Relaxed surfaces of ZnGaBO4 (R3)

Miller indices refer to the conventional cell with roughly a = 13.3 Å, c = 8.8 Å. A slab's termination, or an adsorbate's site, needn't be the most stable one. Unless it was free, the lattice is the bulk crystal's, which may come from another functional.

A (11-20) slab (12 B, 12 Ga, 48 O and 12 Zn atoms), relaxed in r2SCAN with the first 36 atoms held:
84
Lattice="8.1911 0 0 3.1603 8.2263 0 0 0 25.9665" pbc="T T F"
Ga 6.137 1.607 10.8
B 7.311 4.29 10.938
Zn 8.363 7.052 10.887
B 3.436 2.632 11.105
Zn 4.459 5.405 11.138
Ga 5.498 8.146 11.29
O 2.257 1.754 11.433
O 3.161 4.009 11.495
O 4.656 2.103 11.766
O 6.136 4.681 11.757
O 7.398 0.744 11.897
O 8.39 3.961 11.912
O 9.939 6.601 11.893
O 4.057 7.179 11.873
O 6.984 7.503 12.158
Ga 9.958 4.82 12.347
Zn 8.698 2.109 12.374
B 10.909 7.59 12.375
Ga 6.214 4.725 13.592
B 7.089 7.523 13.639
Zn 5.033 2.037 13.657
O 10.995 7.577 13.854
O 5.02 0.148 14.094
O 2.091 4.704 14.138
O 5.805 8.101 14.126
O 6.642 3.039 14.165
O 7.275 6.12 14.155
O 8.828 2.116 14.312
O 4.506 5.002 14.331
O 3.509 2.777 14.568
Zn 4.407 6.904 14.719
B 3.319 4.213 14.805
Ga 2.242 1.49 14.91
Ga 9.704 8.064 15.047
B 7.665 2.543 15.124
Zn 8.752 5.235 15.21
O 5.574 3.642 7.194
O 4.254 7.036 7.314
O 5.101 0.663 7.41
O 2.643 4.133 7.487
Zn 2.665 6.037 7.472
O 1.784 1.928 7.578
B 1.56 3.278 7.562
O 8.486 3.819 7.605
O 6.459 6.321 7.667
Zn 6.867 2.562 7.861
B 5.207 6.297 8.1
O 9.28 6.764 8.086
Ga 0.915 0.44 8.228
O 7.341 0.733 8.207
B 5.974 0.032 8.266
Ga 7.913 5.479 8.262
Ga 4.299 3.745 8.379
Zn 3.632 0.93 8.501
O 4.576 5.492 9.089
O 5.388 8.118 9.428
O 3.721 2.572 9.642
O 5.517 0.254 9.705
O 6.982 3.083 10.11
O 7.762 5.379 10.085
O 7.064 1.407 15.855
O 8.06 3.622 16.038
O 9.464 6.707 16.235
O 3.087 4.379 16.272
O 2.541 1.248 16.692
O 4.348 7.067 16.904
Zn 2.32 3.006 17.522
Ga 3.182 5.707 17.529
O 7.76 5.858 17.735
B 8.976 6.771 17.674
Zn 6.892 1.222 17.843
Ga 7.967 4.001 17.893
B 4.459 8.123 17.921
O 8.56 8.181 17.932
Ga 3.803 0.765 17.977
Zn 6.009 6.13 18.271
O 0.36 0.665 18.369
O 6.362 3.111 18.354
O 4.077 2.506 18.532
B 5.04 3.467 18.468
O 4.672 4.807 18.506
O 10.03 6.354 18.499
O 5.655 7.934 18.728
O 9.352 3.511 18.821

A (10-11) slab (12 B, 12 Ga, 48 O and 12 Zn atoms), relaxed in r2SCAN with the first 29 atoms held:
84
Lattice="8.1911 0 0 -2.5154 7.7953 0 0 0 27.2999" pbc="T T F"
B 2.058 4.953 11.62
Zn -0.624 3.708 11.665
O 5.964 4.799 11.78
O 5.528 7.196 11.931
Ga 6.782 0.789 12.085
O 4.372 2.297 12.323
O 0.774 4.844 12.368
O 2.902 0.328 12.544
O 3.149 5.015 12.584
Ga 4.673 4.042 12.823
O 5.3 0.229 13.017
O -0.579 2.171 12.973
B 4.081 1.07 13.117
Zn -1.364 7.511 13.342
Zn 3.163 6.383 13.958
Ga 0.372 5.03 14.154
B -0.235 2.087 14.437
O -1.233 5.869 14.37
O 3.806 1.465 14.492
O 5.207 4.194 14.575
O 0.843 1.085 14.671
O 0.225 3.382 14.921
O 1.639 6 15.067
O 4.772 6.48 15.077
O 6.781 1.597 15.202
B 5.795 5.404 15.162
Zn 5.104 2.505 15.489
Ga 2.412 1.169 15.63
Ga 6.859 0.061 16.206
O 3.348 1.568 6.989
O 1.402 0.143 7.284
B 2.076 1.368 7.378
O 6.051 5.127 7.352
Zn -0.269 0.891 7.636
O 1.202 2.348 7.837
O 2.696 6.966 7.977
Ga 4.56 0.928 8.125
O 6.328 1.654 8.071
B 2.221 5.671 8.061
O 3.054 4.61 8.168
O 0.884 5.356 8.244
Zn -0.902 6.187 8.214
Ga 4.874 4.631 8.538
Ga 1.052 3.678 9.079
B 6.381 2.304 9.442
O 5.102 3.024 9.474
O 3.461 0.755 9.662
O -0.634 3.12 9.772
O 4.901 5.923 9.947
Zn 3.421 7.054 9.899
O -0.994 6.361 10.33
O 6.338 1.119 10.355
Zn 3.546 2.471 10.572
O 2.082 3.747 10.673
O 1.989 6.17 10.822
Ga 0.5 7.241 10.908
B 5.892 6.069 10.988
B 1.477 6.58 16.428
O 0.233 7.407 16.519
O 6.173 5.082 16.586
Zn 0.95 3.663 16.67
O 2.63 7.415 16.824
O 2.386 2.408 17.014
O 4.67 2.869 17.316
Zn -1.343 6.66 17.33
O 1.235 5.442 17.357
O 7.946 0.269 17.687
O -0.291 2.789 17.787
B 3.43 2.679 18.021
Ga 6.227 3.418 18.073
B -0.452 1.547 18.621
Zn 5.153 0.289 18.747
O 3.546 1.433 18.924
O 3.156 3.84 18.882
O 6.377 1.683 19.042
Ga 1.773 5.071 19.091
Ga 1.973 0.763 19.334
O -0.708 6.736 19.308
O 6.166 4.768 19.438
Zn 4.416 5.403 19.385
O 0.458 1.48 19.719
B -0.78 5.408 19.68
O 2.899 6.407 19.689
O 0.282 4.706 20.065

A (13-41) slab (24 B, 24 Ga, 96 O and 24 Zn atoms), relaxed in r2SCAN with the first 68 atoms held:
168
Lattice="9.6427 0 0 3.7257 15.4653 0 0 0 26.9699" pbc="T T F"
Zn 5.926 2.728 11.268
O 9.961 3.851 11.34
Zn 3.386 8.845 11.435
O 11.424 9.933 11.403
O 7.196 10.062 11.391
Ga 4.375 11.791 11.426
O 3.276 4.603 11.514
Zn 1.535 5.436 11.63
B 10.095 2.388 11.67
O 4.812 10.061 11.867
Zn 8.447 11.45 11.919
O 7.031 4.123 12.014
O 9.275 8.036 12.036
O 7.427 13.096 12.097
O 12.371 14.481 12.149
Ga 7.812 0.658 12.152
O 1.771 2.118 12.23
B 6.136 9.632 12.332
Ga 5.062 6.639 12.408
O 6.19 8.142 12.514
O 9.008 1.98 12.595
Zn 2.285 0.306 12.693
O 4.719 2.156 12.653
Ga 3.19 3.175 12.672
O 3.401 7.35 12.706
Ga 10.364 9.312 12.751
O 4.265 12.78 12.954
Zn 7.865 7.488 13.254
B 3.572 14.012 13.305
O 6.418 0.563 13.412
B 6.993 4.666 13.395
O 11.115 6.162 13.431
O 9.373 10.701 13.442
O 8.156 5.592 13.495
O 4.008 0.094 13.607
O 5.699 5.405 13.616
O 6.404 10.334 13.616
B 5.057 1.147 13.663
O 4.518 15.084 13.704
B 2.444 7.206 13.836
Ga 7.807 13.743 13.823
O 11.424 8.502 14.016
Zn 5.378 11.878 14.26
O 9.414 13.001 14.332
Zn 8.755 2.53 14.427
O 7.15 3.618 14.395
O 2.923 3.747 14.383
Ga 9.744 5.476 14.418
O 12.37 13.753 14.506
Zn 10.63 14.587 14.622
B 9.548 11.538 14.662
O 10.181 3.746 14.859
Zn 4.174 5.135 14.911
O 5.002 1.721 15.028
O 6.483 13.273 15.006
O 3.154 6.781 15.089
O 8.098 8.166 15.141
Ga 7.265 9.809 15.144
O 10.866 11.268 15.222
B 1.862 3.317 15.324
Ga 0.789 0.325 15.4
O 1.916 1.827 15.506
O 8.46 11.131 15.588
O 4.172 11.306 15.645
O 8.77 1.035 15.698
Ga 6.09 2.997 15.743
Zn 11.379 9.457 15.685
Ga 12.285 12.325 15.664
O 9.258 10.048 6.863
O 11.429 7.449 7.498
B 8.792 11.025 7.611
O 3.801 12.576 7.642
O 9.227 12.331 7.657
O 5.898 13.664 7.679
Zn 10.241 8.783 7.758
B 4.562 13.64 8.039
O 7.465 0.932 8.323
Zn 7.311 14.852 8.349
O 7.698 10.736 8.534
O 2.58 1.156 8.609
Ga 3.259 11.19 8.65
Zn 6.287 11.966 8.639
Zn 7.727 2.634 8.732
O 4.807 10.159 8.75
O 5.134 0.586 8.877
O 4.047 14.598 8.907
Ga 2.416 6.86 9.014
O 11.315 10.369 9.004
Ga 4.056 2.025 9.126
O 7.596 4.355 9.222
O 3.278 5.289 9.211
O 6.135 8.214 9.183
B 4.879 8.831 9.152
B 6.598 0.395 9.285
Ga 9.438 12.974 9.329
O 10.554 14.403 9.548
Zn 6.64 6.24 9.59
O 3.768 8.188 9.635
O 9.159 8.488 9.626
Ga 7.56 9.324 9.717
Ga 1.331 0.43 9.778
O 7.737 13.537 9.758
O 4.711 3.471 9.899
Zn 12.31 13.979 10.195
B 4.048 4.873 10.29
B 10.96 10.704 10.31
O 2.966 12.047 10.326
O 5.742 12.531 10.442
O 9.837 1.607 10.461
O 10.765 6.894 10.451
O 9.897 11.587 10.541
O 6.8 1.109 10.649
O 8.335 6.445 10.592
B 9.415 7.465 10.631
O 5.137 5.811 10.709
Ga 8.391 4.618 10.878
B 6.742 13.535 10.856
O 6.128 14.88 10.972
O 9.559 6.406 15.989
Zn 3.581 1.202 16.29
B 8.912 7.685 16.279
O 5.067 4.327 16.408
O 5.875 9.711 16.424
B 6.388 13.816 16.417
O 7.644 14.716 16.536
O 2.164 3.977 16.647
O 5.172 14.62 16.631
O 10.631 15.324 16.557
O 9.848 8.751 16.687
O 3.426 9.252 16.655
B 4.547 10.327 16.667
B 7.869 0.977 16.845
Ga 3.446 7.406 16.842
O 7.217 2.277 16.996
Zn 10.659 5.354 17.317
Ga 9.238 14.512 17.303
Zn 8.031 11.716 17.398
O 6.483 12.789 17.402
O 11.859 12.823 17.379
O 7.992 7.461 17.462
O 5.019 6.905 17.634
Ga 3.787 3.653 17.666
O 4.074 1.932 17.94
O 2.048 6.863 17.931
Zn 6.251 8.417 17.915
O 4.48 10.899 18.008
B 10.812 12.177 17.95
O 9.572 12.866 18.028
O 8.679 0.86 18.079
Zn 8.656 2.803 18.213
O 9.133 4.595 18.348
Ga 7.883 5.885 18.313
Zn 3.831 14.8 18.349
Ga 9.618 9.324 18.438
O 10.878 10.868 18.404
B 5.093 5.783 18.506
O 8.129 10.302 18.677
O 3.997 5.055 18.8
Zn 3.046 10.08 18.865
Ga 5.384 12.326 18.876
O 6.329 5.475 19.031
B 11.499 7.715 19.053
O 10.197 7.95 19.448
O 2.923 8.378 19.512
O 4.345 13.576 19.542
B 6.945 10.217 19.55
O 6.396 9.016 19.681
O 6.517 11.43 19.963

A (01-12) slab (18 B, 18 Ga, 72 O and 18 Zn atoms), relaxed in r2SCAN with the first 47 atoms held:
126
Lattice="8.1911 0 0 0 13.2437 0 0 0 26.367" pbc="T T F"
B 4.573 2.67 11.103
O 4.468 4.15 11.083
O 0.288 2.455 11.158
B 0.203 3.934 11.171
O 3.049 6.855 11.322
Ga 7.188 1.262 11.645
O 3.289 2.182 11.681
Ga 2.983 5.018 11.727
O 3.359 11.018 11.655
O 6.321 11.435 11.703
B 6.479 8.126 11.906
O 5.665 2.214 11.955
B 2.28 11.992 11.984
O 6.268 6.665 12.091
O 5.251 8.792 12.398
Ga 1.183 9.338 12.418
O 1.106 11.173 12.375
Ga 4.927 10.583 12.513
O 8.043 4.411 12.551
O 7.666 8.599 12.695
Zn 3.721 7.72 12.929
Zn 7.619 11.793 13.098
O 2.741 12.838 13.078
O 7.722 0.466 13.213
Ga 2.887 1.398 13.297
Ga 6.782 5.509 13.414
O 2.902 4.875 13.561
Zn 5.678 2.651 13.844
O 2.244 8.775 13.814
O 1.282 1.997 13.923
Zn 1.152 3.935 13.916
O 5.3 4.542 13.91
B 0.119 1.184 14.35
O 4.908 11.037 14.294
B 4.081 5.204 14.439
O 4.372 6.665 14.412
O 4.154 1.741 14.584
Zn 7.567 8.211 14.598
Zn 3.332 12.043 14.745
O 7.287 2.143 14.846
O 7.612 6.215 14.898
O 7.217 11.057 14.873
B 2.058 9.292 15.216
O 1.953 10.772 15.196
O 5.964 9.077 15.271
B 5.878 10.556 15.284
O 0.534 0.233 15.435
O 6.763 10.526 6.843
O 5.505 0.214 7.279
B 6.762 9.266 7.341
O 5.659 8.556 7.603
O 5.761 4.146 7.669
O 0.396 5.38 7.715
O 8.052 8.72 7.685
Ga 5.89 11.801 7.741
O 0.754 0.272 8.1
O 7.834 2.327 8.062
O 3.553 4.514 8.084
Ga 0.476 7.13 8.141
B 0.805 1.594 8.199
B 4.864 5.007 8.214
Ga 3.74 2.676 8.335
Ga 7.44 4.091 8.358
O 1.972 2.283 8.599
Zn 6.278 1.123 8.721
O 1.915 10.684 8.772
Zn 1.959 5.062 9.01
O 5.211 6.086 8.969
O 1.998 7.01 9.092
Ga 5.309 7.974 9.281
Ga 1.049 12.159 9.282
O 5.283 11.48 9.466
Zn 0.311 9.572 9.578
O 7.613 11.284 9.594
O 4.794 2.161 9.686
O 3.698 8.581 9.786
Zn 3.526 10.563 9.752
O 7.42 4.399 10.168
O 6.77 0.098 10.288
B 2.579 7.782 10.266
B 6.466 11.855 10.335
O 6.714 8.327 10.412
Zn 1.878 1.533 10.627
O 1.546 4.417 10.747
Zn 5.889 5.39 10.756
O 1.514 8.63 10.76
O 1.881 12.862 10.789
O 0.95 4.509 15.792
O 3.842 4.875 15.799
Ga 4.656 7.887 15.751
O 0.82 8.722 15.792
Ga 0.453 11.669 15.824
B 3.896 1.478 16.055
B 7.976 5.333 16.118
O 3.189 8.902 16.055
O 3.654 0.015 16.199
O 6.795 4.501 16.437
O 2.635 2.144 16.495
Ga 6.731 2.667 16.521
Ga 2.548 3.956 16.635
O 5.549 11.07 16.594
O 5.061 1.906 16.772
Zn 1.062 1.228 17.292
O 8.12 6.187 17.298
O 5.381 7.444 17.428
Ga 0.567 7.901 17.455
Ga 4.357 12.217 17.532
O 0.457 11.382 17.671
O 7.577 1.93 17.926
Zn 6.194 5.65 17.858
B 5.94 8.561 18.129
Zn 3.277 9.335 18.056
O 2.842 11.21 18.1
O 7.293 8.819 18.184
Zn 6.713 11.053 18.245
B 1.667 11.974 18.183
O 2.871 4.318 18.445
O 2.126 7.812 18.46
Zn 3.179 6.293 18.625
O 1.747 13.231 18.552
Zn 5.752 1.383 18.696
O 5.108 9.44 18.714
O 5.621 12.686 18.745
B 4.196 4.053 18.984
O 4.815 5.33 19.133
O 4.748 2.909 19.306

A (0001) slab (24 B, 24 Ga, 96 O and 24 Zn atoms), relaxed in r2SCAN with the first 78 atoms held:
168
Lattice="13.2437 0 0 6.6219 11.4694 0 0 0 24.7895" pbc="T T F"
O 9.093 0.005 10.193
B 10.574 0.096 10.249
B 1.418 2.264 10.249
O 2.08 3.592 10.193
O 8.692 7.873 10.193
B 7.873 9.109 10.249
Zn 7.822 1.455 10.267
O 13.201 2.545 10.329
Zn 3.97 3.968 10.267
Ga 14.357 5.152 10.261
Zn 8.073 6.047 10.267
Ga 10.527 7.93 10.261
Ga 14.847 9.857 10.261
O 8.847 10.234 10.329
O 17.683 10.16 10.329
O 4.881 2.28 10.411
O 8.828 3.087 10.411
O 6.156 6.102 10.411
O 11.029 0.81 11.436
O 1.808 1.513 11.436
O 7.028 9.147 11.436
Zn 11.655 5.461 11.648
Zn 15.931 7.363 11.648
Zn 12.145 10.115 11.648
O 4.451 0.264 11.701
B 5.118 1.588 11.683
Ga 11.982 2.343 11.693
B 9.31 3.638 11.683
O 10.789 3.723 11.701
B 5.438 6.243 11.683
O 4.625 7.482 11.701
Ga 18.467 9.205 11.693
Ga 9.282 11.39 11.693
O 6.579 1.324 11.779
O 8.808 5.036 11.779
O 4.479 5.11 11.779
O 13.651 5.395 11.944
O 11.09 8.42 11.944
O 14.99 9.124 11.944
O 4.644 2.412 12.845
O 8.833 2.816 12.845
O 6.389 6.241 12.845
O 15.314 4.049 13.131
O 9.093 7.652 13.131
O 15.324 11.238 13.131
Zn 10.592 0.145 13.204
Ga 7.735 1.329 13.199
Zn 1.451 2.224 13.204
Ga 3.905 4.106 13.199
B 14.495 5.286 13.187
Ga 8.226 6.034 13.199
B 10.574 7.743 13.187
Zn 7.822 9.101 13.204
B 14.662 9.91 13.187
O 12.778 2.279 13.349
O 11.061 6.337 13.266
O 15.469 6.411 13.266
O 18.125 9.926 13.349
O 13.201 10.191 13.266
O 8.828 10.734 13.349
O 13.65 5.324 14.373
O 11.029 8.456 14.373
O 15.052 9.159 14.373
Zn 5.033 1.638 14.585
B 12.06 2.42 14.62
Zn 9.309 3.54 14.585
O 11.247 3.659 14.639
Ga 11.845 5.382 14.63
Zn 5.524 6.292 14.585
Ga 15.904 7.567 14.63
O 17.695 7.911 14.639
B 18.362 9.234 14.62
Ga 11.982 9.99 14.63
B 9.31 11.285 14.62
O 10.789 11.369 14.639
O 2.186 1.212 14.717
O 11.101 1.287 14.717
O 6.579 8.97 14.717
O 13.071 2.433 6.971
O 17.845 10.103 6.971
O 8.816 10.403 6.971
O 8.497 0.104 7.228
O 2.463 4.059 7.228
O 8.905 7.307 7.228
Zn 13.911 5.886 7.366
O 11.907 6.175 7.418
O 15.186 7.224 7.418
Zn 11.386 7.949 7.366
Zn 14.435 9.104 7.366
O 12.638 9.539 7.418
O 9.043 2.37 7.506
O 4.153 2.453 7.506
Ga 14.707 2.544 7.522
O 6.669 6.646 7.506
Ga 8.093 8.93 7.522
Ga 16.931 11.465 7.522
B 8.14 1.363 7.666
B 3.732 3.738 7.666
B 7.993 6.368 7.666
O 7.018 1.6 8.459
O 4.499 4.591 8.459
O 8.349 5.278 8.459
Zn 12.135 2.457 8.613
O 11.053 4.152 8.601
O 17.365 7.496 8.601
Zn 18.292 9.281 8.613
Zn 9.304 11.201 8.613
O 11.313 11.291 8.601
Ga 5.186 1.545 8.707
Ga 9.313 3.718 8.707
B 11.777 5.418 8.697
Ga 5.367 6.206 8.707
B 15.906 7.49 8.697
B 12.048 10.03 8.697
O 13.187 5.005 8.922
O 15.559 8.917 8.922
O 10.985 9.016 8.922
O 11.01 0.818 9.02
O 1.825 1.526 9.02
O 7.031 9.126 9.02
O 11.267 6.24 9.876
O 15.45 6.637 9.876
O 13.015 10.062 9.876
O 7.037 1.612 14.897
O 4.5 4.569 14.897
O 8.329 5.288 14.897
O 13.002 2.451 15.749
O 17.863 10.034 15.749
O 8.866 10.453 15.749
O 8.674 0.253 16.096
Ga 10.505 0.27 16.12
Ga 1.603 2.237 16.12
O 2.504 3.831 16.096
O 8.688 7.386 16.096
Ga 7.758 8.962 16.12
B 7.876 1.485 16.186
O 4.41 2.462 16.236
O 8.906 2.588 16.236
B 3.969 3.906 16.186
B 8.02 6.079 16.186
O 6.549 6.419 16.236
Zn 14.553 5.33 16.257
Zn 10.583 7.671 16.257
Zn 14.595 9.939 16.257
O 11.367 5.835 16.373
O 15.75 6.927 16.373
O 12.613 10.177 16.373
Ga 5.338 1.333 17.294
Ga 9.42 3.957 17.294
B 11.969 4.895 17.294
Ga 5.107 6.18 17.294
B 16.264 7.918 17.294
B 11.498 10.126 17.294
O 7.07 1.535 17.369
O 4.416 4.579 17.369
O 8.38 5.355 17.369
O 13.26 4.898 17.546
O 10.856 9.007 17.546
O 15.616 9.034 17.546
Zn 12.571 1.826 17.574
Zn 18.62 9.973 17.574
Zn 8.54 11.139 17.574
O 11.357 0.387 17.744
O 1.279 1.44 17.744
O 7.23 9.642 17.744
O 11.143 3.881 17.815
O 17.555 7.71 17.815
O 11.033 11.348 17.815
